Relaxed surfaces of LiMnSe2 (P-3m1)

Miller indices refer to the conventional cell with roughly a = 3.7 Å, c = 6.3 Å. A slab's termination, or an adsorbate's site, needn't be the most stable one. Unless it was free, the lattice is the bulk crystal's, which may come from another functional.

A (10-12) slab (5 Li, 5 Mn and 10 Se atoms, net moment 20 μB), relaxed in r2SCAN:
20
Lattice="3.7181 0 0 0 9.0338 0 0 0 23.8902" pbc="T T F"
Se 1.859 0.614 7.127
Mn 0 2.274 7.521
Se 1.859 3.972 7.46
Li 1.859 6.57 7.651
Se 0 7.196 9.277
Mn 1.859 -0.001 9.622
Li 0 4.437 9.586
Se 0 1.766 10.078
Se 1.859 4.938 11.699
Li 1.859 2.148 11.945
Mn 0 6.665 11.945
Se 1.859 8.392 12.191
Se 0 2.529 13.812
Mn 1.859 4.296 14.268
Li 0 8.893 14.304
Se 0 6.133 14.613
Li 1.859 6.76 16.24
Se 1.859 0.323 16.43
Mn 0 2.022 16.369
Se 1.859 3.682 16.763

A (10-10) slab (4 Li, 4 Mn and 8 Se atoms, net moment 16 μB), relaxed in r2SCAN:
16
Lattice="3.7181 0 0 0 6.3355 0 0 0 26.0864" pbc="T T F"
Se 0 4.026 7.006
Li 1.859 5.816 8.022
Mn 1.859 2.859 8.192
Se 0 1.32 8.946
Se 1.859 4.377 10.346
Li 0 6.245 11.28
Mn 0 3.047 11.456
Se 1.859 1.617 12.437
Se 0 4.719 13.65
Mn 1.859 3.288 14.63
Li 1.859 0.091 14.806
Se 0 1.959 15.741
Se 1.859 5.016 17.141
Mn 0 3.476 17.895
Li 0 0.52 18.064
Se 1.859 2.309 19.08

A (10-11) slab (8 Li, 8 Mn and 16 Se atoms, net moment 32 μB), relaxed in r2SCAN:
32
Lattice="7.3459 0 0 -1.8819 7.1941 0 0 0 25.7619" pbc="T T F"
Li 5.262 7.132 7.482
Se 3.814 2.908 8.046
Se 2.9 6.528 8.021
Mn 1.814 4.306 8.535
Mn 2.768 0.729 8.623
Se 0.641 2.075 8.6
Se -0.318 5.691 8.639
Li 5.415 1.495 9.843
Li 4.511 4.931 9.8
Se 3.03 0.796 11.224
Se 2.065 4.379 11.176
Mn 0.844 2.135 11.405
Mn -0.103 5.747 11.385
Se 6.042 3.503 11.619
Se 5.092 7.098 11.599
Li 3.565 2.897 12.893
Li 2.659 6.417 12.869
Se 0.181 5.811 14.143
Se 1.132 2.216 14.163
Mn 6.326 3.567 14.377
Mn 5.38 7.179 14.357
Se 5.076 1.325 14.538
Se 4.158 4.935 14.586
Li 2.691 0.625 15.919
Li 1.712 4.384 15.962
Mn 5.338 1.391 17.139
Se -0.804 3.623 17.123
Se 0.118 0.045 17.162
Mn 4.409 5.008 17.227
Se 3.323 2.786 17.741
Se 2.409 6.407 17.716
Li 0.962 2.183 18.28

A (20-21) slab (14 Li, 14 Mn and 28 Se atoms, net moment 56 μB), relaxed in r2SCAN:
56
Lattice="7.4361 0 0 1.859 13.0737 0 0 0 25.2026" pbc="T T F"
Se 1.857 4.376 7.073
Se 5.578 4.373 7.073
Li 1.856 12.84 7.465
Mn 3.717 2.924 7.888
Mn 7.436 2.972 7.969
Se 1.844 1.295 8.344
Se 5.59 1.298 8.356
Li 3.706 5.828 8.526
Li 7.449 5.86 8.549
Se 1.858 10.635 8.621
Se 5.579 10.601 8.623
Mn 3.727 9.178 9.481
Mn 7.428 9.18 9.488
Se 1.86 7.474 9.838
Se 5.577 7.489 9.822
Li 3.801 12.153 10.092
Li 7.346 12.154 10.097
Se 3.721 3.828 10.376
Se 7.433 3.865 10.413
Mn 1.855 2.192 11.006
Mn 5.58 2.191 11.016
Se 3.714 0.555 11.625
Se 7.439 0.562 11.631
Li 1.88 5.374 11.716
Li 5.559 5.359 11.752
Se 3.719 10.054 12.002
Se 7.435 10.057 12.006
Mn 1.858 8.412 12.584
Mn 5.579 8.423 12.619
Se 3.717 6.781 13.201
Se 7.437 6.778 13.197
Li 1.877 11.476 13.451
Li 5.556 11.461 13.486
Se 1.863 3.206 13.578
Se 5.574 3.199 13.571
Mn 3.722 1.569 14.196
Mn 7.433 1.57 14.186
Se 3.715 13.007 14.827
Se 7.439 12.97 14.79
Li 3.635 4.682 15.111
Li 7.526 4.681 15.105
Se 1.859 9.346 15.381
Se 5.576 9.361 15.364
Mn 3.709 7.657 15.722
Mn 7.445 7.655 15.714
Se 1.858 6.234 16.58
Se 5.578 6.2 16.581
Li 3.73 11.007 16.676
Li 7.423 10.975 16.654
Se 7.423 2.463 16.847
Se 3.733 2.467 16.859
Mn 5.577 0.789 17.233
Mn 1.86 0.837 17.314
Li 5.58 3.995 17.737
Se 1.858 12.462 18.13
Se 5.58 12.459 18.13
